Relaxed structures from a DFT study of these cases:
- MoCl5 adsorbed on a full inhibitor layer of ethanol (bound by EtOH + OH* → C2H5O* + H2O; 4.7 per nm²) on amorphous Ta2O5 with 4.7 OH per nm²
- the reaction [C2H5O]* + MoCl5 → Cl* + [C2H5O]MoCl4 at a full inhibitor layer of ethanol (bound by EtOH + OH* → C2H5O* + H2O; 4.7 per nm²) on amorphous Ta2O5 with 4.7 OH per nm²
- the reaction MoCl5 → MoCl4* + Cl* at a full inhibitor layer of ethanol (bound by EtOH + OH* → C2H5O* + H2O; 4.7 per nm²) on amorphous Ta2O5 with 4.7 OH per nm²
- MoCl5 adsorbed on a full inhibitor layer of ethanol (bound by EtOH + OH* → C2H5O* + H2O; 4.7 per nm²), less one molecule per cell, on amorphous Ta2O5 with 4.7 OH per nm²
- the reaction [C2H5O]* + MoCl5 → Cl* + [C2H5O]MoCl4 at a full inhibitor layer of ethanol (bound by EtOH + OH* → C2H5O* + H2O; 4.7 per nm²), less one molecule per cell, on amorphous Ta2O5 with 4.7 OH per nm²
- the reaction O-H* + MoCl5 → O-MoCl4* + HCl at a full inhibitor layer of ethanol (bound by EtOH + OH* → C2H5O* + H2O; 4.7 per nm²), less one molecule per cell, on amorphous Ta2O5 with 4.7 OH per nm²
- the reaction MoCl5 → MoCl4* + Cl* at a full inhibitor layer of ethanol (bound by EtOH + OH* → C2H5O* + H2O; 4.7 per nm²), less one molecule per cell, on amorphous Ta2O5 with 4.7 OH per nm²

They can include metastable forms and reference structures, such as a clean host or a free molecule. Learned potentials proposed many of the starting structures, and made any amorphous part.

A slab (C10Cl4H31MoO66Ta24, net moment 1 μB), relaxed in r2SCAN+rVV10 with the first 49 atoms held:
136
Lattice="11.1278 0 0 -0.443 11.4116 0 0 0 30" pbc="T T F"
H 3.724 9.519 6
H 2.882 7.387 6.176
O 2.842 9.295 6.318
O 2.924 6.495 6.567
H 0.595 9.244 6.573
H 1.854 0.684 7.546
O 0.745 9.534 7.479
H 6.773 5.905 7.679
O 9.882 7.999 7.74
O 7.698 6.181 7.752
O 4.599 10.291 7.785
O 2.536 0.328 8.125
O 4.84 5.154 8.054
Ta 2.679 9.712 8.248
Ta 3.183 6.081 8.387
O 7.596 0.341 8.471
O 9.711 10.951 8.577
H 5.228 4.593 8.747
O 1.61 5.16 8.701
O 10.525 2.332 8.774
O 10.202 5.142 8.752
Ta 9.133 6.652 8.841
O 3.209 7.957 8.753
Ta 5.841 0.005 9.033
O 1.934 2.64 8.963
Ta 10.502 9.309 9.037
O 4.866 1.625 9.154
Ta 9.224 1.087 9.33
Ta 0.371 3.85 9.551
O 7.918 2.576 9.663
O 1.227 9.525 9.707
Ta 3.028 1.444 9.814
O 8.508 8.423 9.819
O 3.427 10.754 9.916
O -0.254 7.551 10.129
O 3.652 5.793 10.381
O 8.093 5.995 10.474
O 5.946 4.169 10.618
O 5.814 10.594 10.649
Ta 7.89 4.029 10.814
O 9.86 3.814 10.904
O 9.649 0.663 11.041
O 5.704 8.032 10.97
O 10.435 9.963 11.014
O 1.763 1.004 11.234
O 3.557 2.826 11.165
O 1.224 3.877 11.188
Ta 7.494 7.897 11.373
O 2.809 8.551 11.393
Ta 4.355 9.523 11.542
Ta 4.32 4.612 11.559
Ta 0.784 8.373 11.59
Ta -0.208 11.386 12.214
O 1.288 6.78 12.489
O 7.705 9.388 12.483
O 3.829 11.143 12.54
O -0.027 2.012 12.552
O 7.993 3.518 12.585
Ta 1.935 2.747 12.701
O 10.221 8.068 12.741
O 1.003 9.981 12.711
O 5.377 5.514 12.881
Ta 10.038 3.576 12.983
O 2.914 4.618 12.96
O 9.952 5.418 12.988
O 7.679 6.807 12.995
O 4.837 8.955 13.342
O 3.655 2.305 13.591
O 9.732 11.086 13.707
O 1.692 0.906 13.809
O 0.768 3.913 13.798
Ta 3.563 0.485 14.064
Ta 9.636 6.977 14.112
Ta 1.771 5.832 14.171
Ta 8.192 10.172 14.195
O 6.741 11.339 14.244
Ta 6.52 5.866 14.329
O 2.955 7.22 14.586
O 9.42 3.113 14.736
O 8.646 8.456 14.944
O 0.128 6.607 14.978
O 2.782 10.002 15.004
O 8.325 5.638 15.139
Ta 4.296 8.533 15.078
H 0.721 10.04 15.083
O 6.291 4.188 15.191
O 5.615 7.099 15.335
O 4.791 0.782 15.495
O 2.285 4.876 15.714
H 2.192 2.84 15.792
C 1.544 9.832 15.769
Ta 8.002 3.626 15.871
O 5.414 9.732 15.991
Ta 6.49 0.163 16.146
H 1.479 8.788 16.077
O 7.386 1.924 16.245
O 8 10.69 16.206
C 2.272 3.695 16.477
H 1.876 0.397 16.647
H 0.166 3.747 16.898
H 3.229 3.616 17.002
C 1.551 10.764 16.956
O 3.553 8.126 17.068
H 9.417 9.459 17.051
C 1.11 3.693 17.445
C 8.64 10.152 17.381
O 8.568 4.201 17.534
H 2.479 10.67 17.52
H 10.36 0.462 17.614
H 0.727 10.517 17.626
H 8.392 6.232 17.824
H 7.895 9.581 17.943
O 6.218 0.221 17.98
H 1.117 2.773 18.036
H 1.18 4.543 18.123
C 9.215 11.281 18.205
C 8.824 5.366 18.335
H 9.909 5.491 18.376
H 8.871 0.535 18.561
Mo 3.56 7.699 18.728
H 4.921 2.402 18.776
Cl 1.273 7.245 18.982
Cl 3.938 5.453 19.078
H 9.742 10.874 19.071
H 3.979 0.967 19.23
Cl 5.834 8.004 19.181
C 6.113 0.689 19.308
H 7.014 1.268 19.538
C 4.875 1.547 19.453
H 7.144 5.075 19.649
C 8.228 5.182 19.708
H 5.633 11.229 19.968
Cl 3.19 9.512 20.1
H 8.653 4.305 20.196
H 8.445 6.06 20.318
H 4.798 1.922 20.475

A slab (C10H32O66Ta24), relaxed in r2SCAN+rVV10 with the first 49 atoms held:
132
Lattice="11.1278 0 0 -0.443 11.4116 0 0 0 27.5" pbc="T T F"
H 3.724 9.519 6
H 2.882 7.387 6.176
O 2.842 9.295 6.318
O 2.924 6.495 6.567
H 0.595 9.244 6.573
H 1.854 0.684 7.546
O 0.745 9.534 7.479
H 6.773 5.905 7.679
O 9.882 7.999 7.74
O 7.698 6.181 7.752
O 4.599 10.291 7.785
O 2.536 0.328 8.125
O 4.84 5.154 8.054
Ta 2.679 9.712 8.248
Ta 3.183 6.081 8.387
O 7.596 0.341 8.471
O 9.711 10.951 8.577
H 5.228 4.593 8.747
O 1.61 5.16 8.701
O 10.525 2.332 8.774
O 10.202 5.142 8.752
Ta 9.133 6.652 8.841
O 3.209 7.957 8.753
Ta 5.841 0.005 9.033
O 1.934 2.64 8.963
Ta 10.502 9.309 9.037
O 4.866 1.625 9.154
Ta 9.224 1.087 9.33
Ta 0.371 3.85 9.551
O 7.918 2.576 9.663
O 1.227 9.525 9.707
Ta 3.028 1.444 9.814
O 8.508 8.423 9.819
O 3.427 10.754 9.916
O -0.254 7.551 10.129
O 3.652 5.793 10.381
O 8.093 5.995 10.474
O 5.946 4.169 10.618
O 5.814 10.594 10.649
Ta 7.89 4.029 10.814
O 9.86 3.814 10.904
O 9.649 0.663 11.041
O 5.704 8.032 10.97
O 10.435 9.963 11.014
O 1.763 1.004 11.234
O 3.557 2.826 11.165
O 1.224 3.877 11.188
Ta 7.494 7.897 11.373
O 2.809 8.551 11.393
Ta 4.319 4.61 11.557
Ta 0.817 8.4 11.558
Ta 4.374 9.514 11.61
Ta -0.193 11.394 12.205
O 1.246 6.75 12.425
O 7.713 9.416 12.446
O 3.779 11.215 12.503
O -0.046 2.023 12.56
O 8.011 3.513 12.587
Ta 1.944 2.728 12.71
O 10.224 8.103 12.739
O 1.006 9.979 12.72
O 2.909 4.621 12.946
O 5.376 5.489 12.911
Ta 10.047 3.6 12.958
O 9.945 5.446 12.997
O 7.687 6.842 13.014
O 4.802 9.001 13.353
O 3.578 2.314 13.672
O 9.723 11.108 13.685
O 1.646 0.885 13.772
O 0.762 3.926 13.804
Ta 3.502 0.403 14.071
Ta 1.736 5.837 14.087
Ta 9.644 7.025 14.095
Ta 8.198 10.187 14.138
O 6.734 11.364 14.194
Ta 6.481 5.956 14.344
O 2.962 7.257 14.339
O 9.415 3.197 14.761
O 0.137 6.63 14.971
O 8.643 8.508 14.96
O 2.929 10.129 15.035
O 8.338 5.715 15.159
Ta 4.019 8.575 15.168
O 6.311 4.321 15.33
O 5.608 7.213 15.299
O 4.871 0.837 15.436
H 3.901 3.624 15.602
O 2.409 5.014 15.663
Ta 8.077 3.809 15.902
Ta 6.58 0.381 16.035
O 5.583 9.716 15.998
H 1.697 2.51 16.13
O 8.075 10.846 16.132
H -0.339 10.209 16.16
O 7.416 2.067 16.27
C 3.194 4.049 16.318
H 6.236 9.118 16.381
H 10.883 0.498 16.476
C 2.322 2.957 16.909
O 3.463 8.1 16.9
C 10.374 10.903 16.894
H 3.781 4.542 17.105
H 0.893 7.423 17.218
C 8.937 10.564 17.237
H 2.947 2.175 17.347
H 8.841 9.502 17.496
O 8.64 4.286 17.612
H 1.664 3.358 17.684
H -0.134 10.856 17.792
O 6.293 0.141 17.899
H 10.611 4.758 17.946
H 3.048 6.369 17.887
H 3.3 10.72 17.893
H 10.393 2.268 17.998
C 2.897 7.448 18.001
C 1.418 7.762 18.112
H 8.583 11.16 18.083
H 1.265 8.837 18.222
C 9.776 4.277 18.468
H 5.443 9.651 18.561
C 5.237 10.695 18.832
C 10.124 2.862 18.874
H 3.431 7.769 18.905
C 3.741 10.933 18.869
H 0.993 7.259 18.984
H 3.972 0.558 19.135
H 9.523 4.887 19.34
H 9.276 2.389 19.371
H 10.976 2.865 19.557
H 3.271 10.281 19.61
H 5.687 10.883 19.813

A slab (C10H32O66Ta24), relaxed in r2SCAN+rVV10 with the first 49 atoms held:
132
Lattice="11.1278 0 0 -0.443 11.4116 0 0 0 27.5" pbc="T T F"
H 3.724 9.519 6
H 2.882 7.387 6.176
O 2.842 9.295 6.318
O 2.924 6.495 6.567
H 0.595 9.244 6.573
H 1.854 0.684 7.546
O 0.745 9.534 7.479
H 6.773 5.905 7.679
O 9.882 7.999 7.74
O 7.698 6.181 7.752
O 4.599 10.291 7.785
O 2.536 0.328 8.125
O 4.84 5.154 8.054
Ta 2.679 9.712 8.248
Ta 3.183 6.081 8.387
O 7.596 0.341 8.471
O 9.711 10.951 8.577
H 5.228 4.593 8.747
O 1.61 5.16 8.701
O 10.525 2.332 8.774
O 10.202 5.142 8.752
Ta 9.133 6.652 8.841
O 3.209 7.957 8.753
Ta 5.841 0.005 9.033
O 1.934 2.64 8.963
Ta 10.502 9.309 9.037
O 4.866 1.625 9.154
Ta 9.224 1.087 9.33
Ta 0.371 3.85 9.551
O 7.918 2.576 9.663
O 1.227 9.525 9.707
Ta 3.028 1.444 9.814
O 8.508 8.423 9.819
O 3.427 10.754 9.916
O -0.254 7.551 10.129
O 3.652 5.793 10.381
O 8.093 5.995 10.474
O 5.946 4.169 10.618
O 5.814 10.594 10.649
Ta 7.89 4.029 10.814
O 9.86 3.814 10.904
O 9.649 0.663 11.041
O 5.704 8.032 10.97
O 10.435 9.963 11.014
O 1.763 1.004 11.234
O 3.557 2.826 11.165
O 1.224 3.877 11.188
Ta 7.494 7.897 11.373
O 2.809 8.551 11.393
Ta 4.317 4.611 11.56
Ta 0.817 8.407 11.558
Ta 4.373 9.515 11.606
Ta -0.195 11.395 12.208
O 1.258 6.77 12.442
O 7.709 9.413 12.452
O 3.784 11.215 12.504
O -0.042 2.019 12.558
O 8.012 3.516 12.587
Ta 1.952 2.722 12.717
O 10.222 8.103 12.737
O 1.007 9.98 12.719
Ta 10.049 3.596 12.948
O 2.907 4.617 12.947
O 5.379 5.484 12.915
O 9.958 5.443 12.998
O 7.69 6.834 13.01
O 4.798 8.988 13.344
O 3.577 2.313 13.687
O 9.727 11.102 13.693
O 1.65 0.879 13.772
O 0.758 3.92 13.801
Ta 3.504 0.391 14.076
Ta 1.707 5.819 14.089
Ta 9.642 7.024 14.093
Ta 8.198 10.184 14.144
O 6.743 11.368 14.205
Ta 6.495 5.943 14.343
O 2.983 7.204 14.373
O 9.417 3.173 14.746
O 0.128 6.638 14.981
O 8.631 8.498 14.956
O 2.937 10.104 15.011
O 8.35 5.703 15.155
Ta 4.035 8.547 15.162
O 6.335 4.302 15.316
O 5.625 7.2 15.309
O 4.871 0.823 15.441
H 4.039 3.865 15.686
O 2.345 4.993 15.678
Ta 8.096 3.79 15.898
Ta 6.577 0.371 16.049
O 5.576 9.698 16.008
H 10.691 9.972 16.22
O 8.064 10.811 16.15
O 7.421 2.055 16.284
C 3.437 4.457 16.38
H 6.236 9.107 16.39
H 4.06 5.284 16.747
H 10.944 0.23 16.766
O 3.414 8.117 16.9
C 10.313 10.6 17.03
H 2.391 2.74 17.154
H 10.836 2.67 17.201
H 1.791 6.922 17.229
C 8.836 10.37 17.271
H 8.636 9.304 17.435
C 2.971 3.587 17.529
O 8.694 4.273 17.598
C 2.372 7.698 17.742
H 3.242 10.766 17.738
O 6.261 0.132 17.906
H 1.706 8.554 17.914
H -0.249 10.363 17.934
H 3.835 3.196 18.072
H 10.552 4.978 18.097
H 8.486 10.926 18.145
C 10.521 2.82 18.237
H 2.346 4.155 18.222
C 9.87 4.176 18.398
H 9.824 2.028 18.513
H 5.3 9.67 18.569
C 3.623 11.008 18.731
C 5.11 10.723 18.809
H 3.869 0.65 18.936
H 0.279 2.745 18.871
H 3.57 6.32 18.89
C 2.917 7.177 19.057
H 9.564 4.35 19.433
H 3.084 10.405 19.465
H 3.49 7.949 19.573
H 2.096 6.863 19.707
H 5.494 10.918 19.816

A slab (C10Cl5H32MoO66Ta24, net moment 1 μB), relaxed in r2SCAN+rVV10 with the first 49 atoms held:
138
Lattice="11.1278 0 0 -0.443 11.4116 0 0 0 30" pbc="T T F"
H 3.724 9.519 6
H 2.882 7.387 6.176
O 2.842 9.295 6.318
O 2.924 6.495 6.567
H 0.595 9.244 6.573
H 1.854 0.684 7.546
O 0.745 9.534 7.479
H 6.773 5.905 7.679
O 9.882 7.999 7.74
O 7.698 6.181 7.752
O 4.599 10.291 7.785
O 2.536 0.328 8.125
O 4.84 5.154 8.054
Ta 2.679 9.712 8.248
Ta 3.183 6.081 8.387
O 7.596 0.341 8.471
O 9.711 10.951 8.577
H 5.228 4.593 8.747
O 1.61 5.16 8.701
O 10.525 2.332 8.774
O 10.202 5.142 8.752
Ta 9.133 6.652 8.841
O 3.209 7.957 8.753
Ta 5.841 0.005 9.033
O 1.934 2.64 8.963
Ta 10.502 9.309 9.037
O 4.866 1.625 9.154
Ta 9.224 1.087 9.33
Ta 0.371 3.85 9.551
O 7.918 2.576 9.663
O 1.227 9.525 9.707
Ta 3.028 1.444 9.814
O 8.508 8.423 9.819
O 3.427 10.754 9.916
O -0.254 7.551 10.129
O 3.652 5.793 10.381
O 8.093 5.995 10.474
O 5.946 4.169 10.618
O 5.814 10.594 10.649
Ta 7.89 4.029 10.814
O 9.86 3.814 10.904
O 9.649 0.663 11.041
O 5.704 8.032 10.97
O 10.435 9.963 11.014
O 1.763 1.004 11.234
O 3.557 2.826 11.165
O 1.224 3.877 11.188
Ta 7.494 7.897 11.373
O 2.809 8.551 11.393
Ta 4.32 4.614 11.556
Ta 0.819 8.401 11.561
Ta 4.376 9.512 11.61
Ta -0.19 11.388 12.212
O 1.269 6.763 12.446
O 7.706 9.4 12.476
O 3.795 11.209 12.514
O -0.042 2.009 12.574
O 8.003 3.491 12.563
Ta 1.951 2.719 12.72
O 1.017 9.978 12.713
O 10.245 8.09 12.764
Ta 10.031 3.583 12.942
O 2.908 4.611 12.95
O 5.371 5.546 12.871
O 9.929 5.426 13.035
O 7.718 6.825 13.01
O 4.814 8.977 13.346
O 3.582 2.314 13.687
O 9.742 11.069 13.698
O 1.665 0.875 13.779
O 0.744 3.915 13.809
Ta 3.525 0.397 14.086
Ta 1.724 5.819 14.095
Ta 9.648 7.022 14.122
O 7.253 0.042 14.214
Ta 8.2 10.187 14.169
Ta 6.52 5.928 14.299
O 2.97 7.22 14.41
O 9.302 3.161 14.703
O 0.138 6.607 14.991
O 8.63 8.49 14.967
O 2.97 10.113 15.034
O 6.403 4.164 15.056
O 8.343 5.713 15.229
Ta 4.061 8.553 15.167
O 5.622 7.141 15.285
O 4.912 0.838 15.431
H 4.082 3.83 15.569
O 2.392 4.963 15.667
Ta 8.058 3.8 15.922
O 5.691 9.701 15.898
Ta 6.614 0.386 16.059
H -0.041 4.062 16.067
O 8.118 10.85 16.167
C 3.577 4.496 16.274
O 7.441 2.087 16.404
H 10.343 1.685 16.531
H 4.234 5.357 16.453
H 6.214 9.139 16.482
H 10.435 9.248 16.537
H 0.942 1.928 16.749
H -0.414 10.987 16.692
O 3.627 8.136 16.945
C -0.04 2.192 17.146
C 10.908 3.686 17.069
C 10.24 10.122 17.157
H 2.717 2.869 17.403
O 9.518 4.02 17.417
C 8.757 10.356 17.355
H 1.511 6.597 17.471
C 3.312 3.766 17.574
H 8.264 9.424 17.659
H 0.425 4.227 17.758
O 6.269 0.077 17.881
H 3.262 10.657 17.935
H 4.263 3.458 18.014
Cl 6.843 4.925 17.967
H 10.708 9.957 18.13
H 8.583 11.103 18.135
H 11.011 1.832 18.174
H 3.911 6.578 18.228
C 3.335 7.509 18.166
H 1.293 8.179 18.232
H 2.788 4.399 18.294
C 1.849 7.242 18.283
Cl 9.513 6.779 18.423
H 5.404 9.662 18.706
C 5.196 10.725 18.882
C 3.704 10.986 18.878
H 3.953 0.641 19.005
H 3.675 8.158 18.981
H 1.624 6.757 19.237
Mo 8.93 4.724 19.261
Cl 8.199 2.608 19.737
H 3.221 10.449 19.697
H 5.643 10.997 19.844
Cl 10.933 4.347 20.29
Cl 7.983 5.674 21.105

A slab (C8ClH27O65Ta24), relaxed in r2SCAN+rVV10 with the first 49 atoms held:
125
Lattice="11.1278 0 0 -0.443 11.4116 0 0 0 30" pbc="T T F"
H 3.724 9.519 6
H 2.882 7.387 6.176
O 2.842 9.295 6.318
O 2.924 6.495 6.567
H 0.595 9.244 6.573
H 1.854 0.684 7.546
O 0.745 9.534 7.479
H 6.773 5.905 7.679
O 9.882 7.999 7.74
O 7.698 6.181 7.752
O 4.599 10.291 7.785
O 2.536 0.328 8.125
O 4.84 5.154 8.054
Ta 2.679 9.712 8.248
Ta 3.183 6.081 8.387
O 7.596 0.341 8.471
O 9.711 10.951 8.577
H 5.228 4.593 8.747
O 1.61 5.16 8.701
O 10.525 2.332 8.774
O 10.202 5.142 8.752
Ta 9.133 6.652 8.841
O 3.209 7.957 8.753
Ta 5.841 0.005 9.033
O 1.934 2.64 8.963
Ta 10.502 9.309 9.037
O 4.866 1.625 9.154
Ta 9.224 1.087 9.33
Ta 0.371 3.85 9.551
O 7.918 2.576 9.663
O 1.227 9.525 9.707
Ta 3.028 1.444 9.814
O 8.508 8.423 9.819
O 3.427 10.754 9.916
O -0.254 7.551 10.129
O 3.652 5.793 10.381
O 8.093 5.995 10.474
O 5.946 4.169 10.618
O 5.814 10.594 10.649
Ta 7.89 4.029 10.814
O 9.86 3.814 10.904
O 9.649 0.663 11.041
O 5.704 8.032 10.97
O 10.435 9.963 11.014
O 1.763 1.004 11.234
O 3.557 2.826 11.165
O 1.224 3.877 11.188
Ta 7.494 7.897 11.373
O 2.809 8.551 11.393
Ta 4.319 4.611 11.555
Ta 0.818 8.396 11.56
Ta 4.372 9.519 11.611
Ta -0.19 11.391 12.208
O 1.242 6.751 12.43
O 7.717 9.412 12.453
O 3.788 11.23 12.501
O -0.046 2.017 12.565
O 8.01 3.498 12.579
Ta 1.945 2.728 12.712
O 10.221 8.1 12.744
O 1.003 9.973 12.722
Ta 10.048 3.598 12.95
O 2.905 4.625 12.93
O 5.369 5.502 12.91
O 9.917 5.443 13.006
O 7.679 6.843 13.024
O 4.797 9.002 13.35
O 3.573 2.337 13.691
O 9.728 11.104 13.694
O 1.659 0.882 13.766
O 0.753 3.931 13.792
Ta 3.519 0.419 14.075
Ta 1.755 5.834 14.089
Ta 9.654 7.023 14.104
Ta 8.204 10.181 14.148
O 6.725 11.342 14.208
Ta 6.478 5.963 14.338
O 2.965 7.259 14.353
O 9.394 3.203 14.752
O 0.143 6.624 14.964
O 8.649 8.506 14.968
O 2.943 10.14 15.016
O 8.325 5.715 15.19
Ta 4.026 8.582 15.182
O 6.326 4.278 15.269
O 5.598 7.204 15.313
O 4.883 0.843 15.449
O 2.408 4.982 15.642
H 3.861 3.586 15.925
Ta 8.065 3.81 15.888
H 1.608 2.461 16.029
O 5.57 9.708 16.039
Ta 6.588 0.378 16.051
O 8.07 10.842 16.142
H 0.024 0.023 16.215
O 7.421 2.084 16.271
H 6.235 9.124 16.421
C 3.025 4.032 16.473
H 0.773 8.687 16.503
C 2.035 2.964 16.9
O 3.353 8.134 16.884
C 10.583 0.189 17.133
H 10.228 1.221 17.133
H 9.315 9.597 17.2
C 8.976 10.637 17.236
H 3.432 4.554 17.349
H 2.009 6.673 17.34
H 2.537 2.218 17.521
H 1.212 3.399 17.471
C 1.082 8.607 17.547
C 2.276 7.682 17.673
O 6.323 0.154 17.909
H 1.317 9.605 17.917
H 0.126 0.055 17.984
Cl 8.785 4.342 18.008
H 3.358 10.752 17.982
H 0.244 8.206 18.124
H 8.416 10.794 18.162
H 5.509 9.683 18.637
H 2.615 7.622 18.714
C 5.303 10.731 18.887
C 3.808 10.966 18.953
H 4.04 0.59 19.222
H 3.353 10.31 19.699
H 5.781 10.951 19.847
